Relaxed structures from a DFT study of the reaction GeH4(g) → GeH3* + H* (dissociative adsorption) at the two atoms of one dimer (bare Ge and bare Ge) on clean Si(001)-2×1, with its top layer of Ge

They can include metastable forms and reference structures, such as a clean host or a free molecule. Learned potentials proposed many of the starting structures, and made any amorphous part.

A slab (Ge17H36Si96), relaxed in r2SCAN+rVV10 with the first 64 atoms held:
149
Lattice="15.3748 0 0 0 15.3748 0 0 0 25" pbc="T T F"
H 1.922 0.789 6
H 5.766 0.789 6
H 9.609 0.789 6
H 13.453 0.789 6
H 1.922 3.055 6
H 5.766 3.055 6
H 9.609 3.055 6
H 13.453 3.055 6
H 1.922 4.633 6
H 5.766 4.633 6
H 9.609 4.633 6
H 13.453 4.633 6
H 1.922 6.899 6
H 5.766 6.899 6
H 9.609 6.899 6
H 13.453 6.899 6
H 1.922 8.476 6
H 5.766 8.476 6
H 9.609 8.476 6
H 13.453 8.476 6
H 1.922 10.742 6
H 5.766 10.742 6
H 9.609 10.742 6
H 13.453 10.742 6
H 1.922 12.32 6
H 5.766 12.32 6
H 9.609 12.32 6
H 13.453 12.32 6
H 1.922 14.586 6
H 5.766 14.586 6
H 9.609 14.586 6
H 13.453 14.586 6
Si 1.922 1.922 6.968
Si 5.766 1.922 6.968
Si 9.609 1.922 6.968
Si 13.453 1.922 6.968
Si 1.922 5.766 6.968
Si 5.766 5.766 6.968
Si 9.609 5.766 6.968
Si 13.453 5.766 6.968
Si 1.922 9.609 6.968
Si 5.766 9.609 6.968
Si 9.609 9.609 6.968
Si 13.453 9.609 6.968
Si 1.922 13.453 6.968
Si 5.766 13.453 6.968
Si 9.609 13.453 6.968
Si 13.453 13.453 6.968
Si 0 1.922 8.327
Si 3.844 1.922 8.327
Si 7.687 1.922 8.327
Si 11.531 1.922 8.327
Si 0 5.766 8.327
Si 3.844 5.766 8.327
Si 7.687 5.766 8.327
Si 11.531 5.766 8.327
Si 0 9.609 8.327
Si 3.844 9.609 8.327
Si 7.687 9.609 8.327
Si 11.531 9.609 8.327
Si 0 13.453 8.327
Si 3.844 13.453 8.327
Si 7.687 13.453 8.327
Si 11.531 13.453 8.327
Si 3.896 0 9.684
Si 7.675 0 9.684
Si 11.581 0 9.685
Si 15.36 0 9.684
Si 3.858 3.844 9.684
Si 7.638 3.844 9.685
Si 11.545 3.841 9.68
Si 15.323 3.844 9.684
Si 3.896 7.687 9.684
Si 7.674 7.687 9.682
Si 11.582 7.688 9.683
Si 15.361 7.687 9.684
Si 3.857 11.531 9.684
Si 7.637 11.531 9.685
Si 11.543 11.532 9.682
Si 15.322 11.531 9.684
Si 1.945 0 10.962
Si 9.631 -0.001 10.967
Si 1.899 3.844 10.962
Si 9.591 3.841 10.961
Si 1.946 7.688 10.962
Si 9.632 7.687 10.961
Si 1.897 11.532 10.961
Si 9.588 11.529 10.965
Si 5.792 0.001 11.12
Si 13.476 0 11.12
Si 5.742 3.845 11.12
Si 13.427 3.842 11.116
Si 5.79 7.688 11.118
Si 13.477 7.688 11.117
Si 5.741 11.531 11.12
Si 13.425 11.533 11.117
Si 1.921 1.922 12.299
Si 9.608 1.922 12.303
Si 1.922 5.766 12.3
Si 9.608 5.761 12.289
Si 1.919 9.61 12.298
Si 9.603 9.608 12.297
Si 1.92 13.453 12.299
Si 9.606 13.451 12.303
Si 5.767 1.923 12.515
Si 13.45 1.922 12.515
Si 5.769 5.768 12.516
Si 13.445 5.764 12.509
Si 5.767 9.609 12.515
Si 13.443 9.611 12.51
Si 5.766 13.454 12.516
Si 13.448 13.452 12.516
Si 3.77 1.796 13.79
Si 11.456 1.794 13.796
Si 0.071 2.05 13.79
Si 7.759 2.052 13.798
Si 0.067 5.631 13.785
Si 7.777 5.641 13.771
Si 3.772 5.898 13.792
Si 11.452 5.902 13.786
Si 3.769 9.486 13.789
Si 11.45 9.474 13.791
Si 0.064 9.744 13.783
Si 7.769 9.734 13.782
Si 0.07 13.324 13.791
Si 7.759 13.323 13.798
Si 3.77 13.586 13.791
Si 11.453 13.58 13.797
Ge 0.933 -0.001 14.601
Ge 8.621 0 14.607
Ge 2.91 3.846 14.601
Ge 10.594 3.849 14.595
Ge 0.913 7.688 14.588
Ge 2.907 11.536 14.6
Ge 10.588 11.526 14.599
Ge 8.578 7.686 14.69
Ge 3.316 0.003 15.403
Ge 11.004 0 15.407
Ge 0.526 3.844 15.402
Ge 8.213 3.858 15.393
Ge 3.288 7.693 15.391
Ge 11.018 7.686 15.419
Ge 0.524 11.53 15.402
Ge 8.207 11.521 15.398
H 7.898 7.717 16.506
H 5.927 6.233 16.813
Ge 6.735 7.32 17.493
H 5.945 8.595 17.715
H 7.44 6.834 18.746
